Relaxed crystal structures

MoTcBr7 (R-3m), relaxed in r2SCAN+rVV10:
{"group": "R-3m", "cell": {"a": 10.179, "c": 18.979}, "sites": [["Mo", "6c", 0, 0, 0.2348], ["Tc", "6c", 0, 0, 0.3504], ["Br", "3a", 0, 0, 0], ["Br", "3b", 0, 0, 0.5], ["Br", "18h", 0.1263, 0.8737, 0.1929], ["Br", "18h", 0.1347, 0.8653, 0.6494]]}

MoTcBr7 (C2/m), relaxed in r2SCAN+rVV10:
{"group": "C2/m", "cell": {"a": 6.434, "b": 25.86, "c": 6.505, "beta": 108.83}, "sites": [["Mo", "4g", 0, 0.0683, 0], ["Tc", "4g", 0, 0.6474, 0], ["Br", "4i", 0.241, 0, 0.259], ["Br", "8j", 0.7435, 0.0734, 0.235], ["Br", "8j", 0.2498, 0.1408, 0.2328], ["Br", "8j", 0.7235, 0.2105, 0.245]]}

MoTcBr7 (P-1), relaxed in r2SCAN+rVV10:
{"group": "P-1", "cell": {"a": 7.537, "b": 7.528, "c": 12.227, "alpha": 81.1, "beta": 98.91, "gamma": 59.39}, "sites": [["Mo", "2i", -0.1144, 0.0305, 0.1227], ["Tc", "2i", 0.02, -0.1046, 0.3679], ["Br", "2i", -0.0106, 0.2525, -0.006], ["Br", "2i", -0.4828, 0.2412, -0.0064], ["Br", "2i", 0.2825, -0.183, 0.252], ["Br", "2i", -0.2139, 0.2903, 0.2485], ["Br", "2i", -0.2191, -0.1871, 0.2502], ["Br", "2i", 0.231, 0.0002, 0.4996], ["Br", "2i", 0.2357, -0.4748, 0.4858]]}

MoTcBr7 (P-1), relaxed in r2SCAN+rVV10:
{"group": "P-1", "cell": {"a": 6.448, "b": 13.276, "c": 7.149, "alpha": 120.08, "beta": 90.2, "gamma": 104.05}, "sites": [["Mo", "2i", 0.0696, 0.1357, 0.003], ["Tc", "2i", 0.6492, 0.2955, 0.0057], ["Br", "2i", 0.1955, 0.0737, 0.2627], ["Br", "2i", 0.7794, 0.2153, 0.2419], ["Br", "2i", 0.6254, -0.0783, 0.2313], ["Br", "2i", 0.3524, 0.349, 0.2408], ["Br", "2i", 0.0652, -0.2164, 0.2289], ["Br", "2i", 0.8927, 0.4931, 0.2476], ["Br", "2i", 0.4701, -0.3522, 0.2387]]}

MoTcBr7 (P-1), relaxed in r2SCAN+rVV10:
{"group": "P-1", "cell": {"a": 6.118, "b": 13.375, "c": 7.131, "alpha": 119, "beta": 88.92, "gamma": 106.13}, "sites": [["Tc", "2i", 0.1011, 0.1517, 0.0002], ["Mo", "2i", 0.5992, 0.283, 0.0047], ["Br", "2i", 0.192, 0.0643, 0.227], ["Br", "2i", 0.7759, 0.2045, 0.2297], ["Br", "2i", 0.6402, -0.0659, 0.2657], ["Br", "2i", 0.3315, 0.3593, 0.268], ["Br", "2i", 0.0588, -0.2173, 0.2267], ["Br", "2i", 0.8938, 0.4794, 0.2284], ["Br", "2i", 0.4926, -0.3463, 0.2487]]}

MoTcBr7 (P-1), relaxed in r2SCAN+rVV10:
{"group": "P-1", "cell": {"a": 6.411, "b": 25.896, "c": 7.17, "alpha": 121.29, "beta": 90.22, "gamma": 90.01}, "sites": [["Mo", "2i", 0.2501, 0.0365, 0.0034], ["Mo", "2i", 0.2514, 0.1778, 0.0109], ["Tc", "2i", 0.7511, 0.256, 0.0123], ["Tc", "2i", 0.2498, 0.4597, 0.0007], ["Br", "2i", 0.9189, 0.0694, 0.2469], ["Br", "2i", 0.5785, 0.0002, -0.2441], ["Br", "2i", 0.4085, 0.143, 0.2607], ["Br", "2i", 0.09, 0.0719, -0.2445], ["Br", "2i", 0.9207, 0.2168, 0.2504], ["Br", "2i", 0.5849, 0.1479, -0.2257], ["Br", "2i", 0.4284, 0.2834, 0.2505], ["Br", "2i", 0.0756, 0.2161, -0.2246], ["Br", "2i", 0.8974, 0.3546, 0.2518], ["Br", "2i", 0.601, 0.2842, -0.231], ["Br", "2i", 0.3948, 0.4321, 0.2465], ["Br", "2i", 0.1033, 0.3614, -0.2412], ["Br", "2i", 0.9242, 0.5, 0.2332], ["Br", "2i", 0.5753, 0.4327, -0.232]]}

MoTcBr7 (P1), relaxed in r2SCAN+rVV10:
{"group": "P1", "cell": {"a": 6.265, "b": 14.635, "c": 6.597, "alpha": 73.92, "beta": 84.41, "gamma": 73.84}, "sites": [["Tc", "1a", -0.036, 0.072, 0.018], ["Tc", "1a", 0.562, -0.0744, -0.0101], ["Mo", "1a", -0.2199, 0.4993, 0.005], ["Mo", "1a", 0.2576, 0.4993, 0.0052], ["Br", "1a", -0.3582, 0.0235, 0.2404], ["Br", "1a", 0.884, -0.0258, -0.2327], ["Br", "1a", 0.3045, 0.0966, -0.2077], ["Br", "1a", 0.2216, -0.0991, 0.2157], ["Br", "1a", 0.0377, 0.1434, 0.2822], ["Br", "1a", 0.4879, -0.146, -0.2738], ["Br", "1a", -0.2563, 0.2237, -0.1985], ["Br", "1a", 0.7834, -0.2259, 0.2064], ["Br", "1a", -0.0441, 0.6354, -0.2251], ["Br", "1a", 0.116, 0.3692, -0.0966], ["Br", "1a", -0.0074, 0.4906, 0.329], ["Br", "1a", 0.4251, 0.6247, 0.1043], ["Br", "1a", 0.5806, 0.3676, 0.226], ["Br", "1a", 0.5442, 0.5074, -0.3074]]}

MoTcBr7 (P2/c), relaxed in r2SCAN+rVV10:
{"group": "P2/c", "cell": {"a": 12.567, "b": 6.53, "c": 12.82, "beta": 101.87}, "sites": [["Mo", "4g", 0.1041, 0.2547, 0.2184], ["Tc", "4g", 0.3335, 0.2639, 0.1394], ["Br", "2e", 0, 0.5815, 0.25], ["Br", "4g", 0.0711, 0.0932, 0.3913], ["Br", "4g", 0.2208, 0.947, 0.1817], ["Br", "4g", 0.2873, 0.4112, 0.3139], ["Br", "4g", 0.1513, 0.4113, 0.0461], ["Br", "2f", 0.5, 0.0792, 0.25], ["Br", "4g", 0.4284, 0.5704, 0.1106], ["Br", "4g", 0.3608, 0.0987, 0.9786]]}

MoTcBr7 (P21/m), relaxed in r2SCAN+rVV10:
{"group": "P2_1/m", "cell": {"a": 6.412, "b": 26.26, "c": 6.14, "beta": 91.57}, "sites": [["Tc", "4f", 0.2495, 0.04, 0.0015], ["Mo", "2e", 0.7449, 0.25, 0.0179], ["Mo", "2e", 0.7447, 0.25, 0.4882], ["Br", "4f", 0.9294, 0.0328, 0.233], ["Br", "4f", 0.5706, 0.0335, 0.7701], ["Br", "4f", 0.4046, 0.1022, 0.2439], ["Br", "4f", 0.0931, 0.1025, 0.7615], ["Br", "4f", 0.9078, 0.1793, 0.2579], ["Br", "2e", 0.4134, 0.25, 0.2444], ["Br", "4f", 0.5873, 0.1826, 0.7485], ["Br", "2e", 0.062, 0.25, 0.7616]]}

MoTcBr7 (P-1), relaxed in r2SCAN+rVV10:
{"group": "P-1", "cell": {"a": 6.417, "b": 52.49, "c": 6.14, "alpha": 89.93, "beta": 91.38, "gamma": 90.01}, "sites": [["Tc", "2i", 0.25, 0.0902, -0.0008], ["Tc", "2i", 0.75, 0.0505, -0.0004], ["Tc", "2i", 0.2502, 0.2311, -0.0006], ["Tc", "2i", 0.7501, 0.1912, -0.0008], ["Mo", "2i", 0.7464, 0.3361, 0.0144], ["Mo", "2i", 0.7465, 0.3362, 0.4852], ["Mo", "2i", 0.2535, 0.4454, 0.9879], ["Mo", "2i", 0.2534, 0.4454, 0.5174], ["Br", "2i", 0.9279, 0.087, 0.2302], ["Br", "2i", 0.5722, 0.0871, 0.7683], ["Br", "2i", 0.4021, 0.1214, 0.2418], ["Br", "2i", 0.098, 0.1214, 0.7561], ["Br", "2i", 0.0721, 0.0537, 0.7685], ["Br", "2i", 0.4279, 0.0537, 0.2305], ["Br", "2i", 0.5978, 0.0193, 0.757], ["Br", "2i", 0.9022, 0.0193, 0.2427], ["Br", "2i", 0.929, 0.2276, 0.2312], ["Br", "2i", 0.5716, 0.2278, 0.768], ["Br", "2i", 0.4044, 0.2623, 0.2412], ["Br", "2i", 0.0955, 0.2624, 0.7588], ["Br", "2i", 0.0717, 0.1946, 0.7684], ["Br", "2i", 0.4287, 0.1945, 0.2302], ["Br", "2i", 0.5984, 0.16, 0.756], ["Br", "2i", 0.9017, 0.1599, 0.242], ["Br", "2i", 0.9091, 0.3008, 0.2546], ["Br", "2i", 0.91, 0.3715, 0.2528], ["Br", "2i", 0.4153, 0.3363, 0.2421], ["Br", "2i", 0.5889, 0.3024, 0.7459], ["Br", "2i", 0.5888, 0.3699, 0.7462], ["Br", "2i", 0.0636, 0.3361, 0.7572], ["Br", "2i", 0.0901, 0.41, 0.7492], ["Br", "2i", 0.09, 0.4807, 0.7484], ["Br", "2i", 0.5847, 0.4454, 0.7603], ["Br", "2i", 0.4113, 0.4117, 0.2568], ["Br", "2i", 0.4112, 0.4791, 0.256], ["Br", "2i", 0.9363, 0.4454, 0.2454]]}

MoTcBr7 (P-1), relaxed in r2SCAN+rVV10:
{"group": "P-1", "cell": {"a": 6.43, "b": 13.313, "c": 7.561, "alpha": 113.57, "beta": 107.57, "gamma": 104.08}, "sites": [["Mo", "2i", 0.0709, 0.1368, 0.0038], ["Tc", "2i", 0.6507, 0.2953, 0.004], ["Br", "2i", 0.2857, 0.0713, 0.256], ["Br", "2i", 0.863, 0.2159, 0.2402], ["Br", "2i", 0.7073, -0.08, 0.2301], ["Br", "2i", 0.4366, 0.3481, 0.2386], ["Br", "2i", 0.1451, -0.2161, 0.2285], ["Br", "2i", 0.9795, 0.4909, 0.2402], ["Br", "2i", 0.5547, -0.353, 0.2365]]}

MoTcBr7 (C2/m), relaxed in r2SCAN+rVV10:
{"group": "C2/m", "cell": {"a": 6.429, "b": 23.823, "c": 6.185, "beta": 91.15}, "sites": [["Mo", "4g", 0, 0.0841, 0], ["Tc", "4g", 0, 0.2029, 0], ["Br", "4i", 0.1589, 0, 0.7783], ["Br", "8j", 0.1664, 0.2852, 0.7776], ["Br", "8j", 0.1772, 0.1444, 0.7307], ["Br", "8j", 0.1878, 0.4254, 0.7567]]}

MoTcBr7 (C2/m), relaxed in r2SCAN+rVV10:
{"group": "C2/m", "cell": {"a": 6.46, "b": 24.733, "c": 6.161, "beta": 91.6}, "sites": [["Tc", "4g", 0, 0.0773, 0], ["Mo", "4g", 0, 0.2056, 0], ["Br", "4i", 0.1568, 0, 0.778], ["Br", "8j", 0.162, 0.2836, 0.7662], ["Br", "8j", 0.1733, 0.1412, 0.7428], ["Br", "8j", 0.1908, 0.426, 0.7569]]}
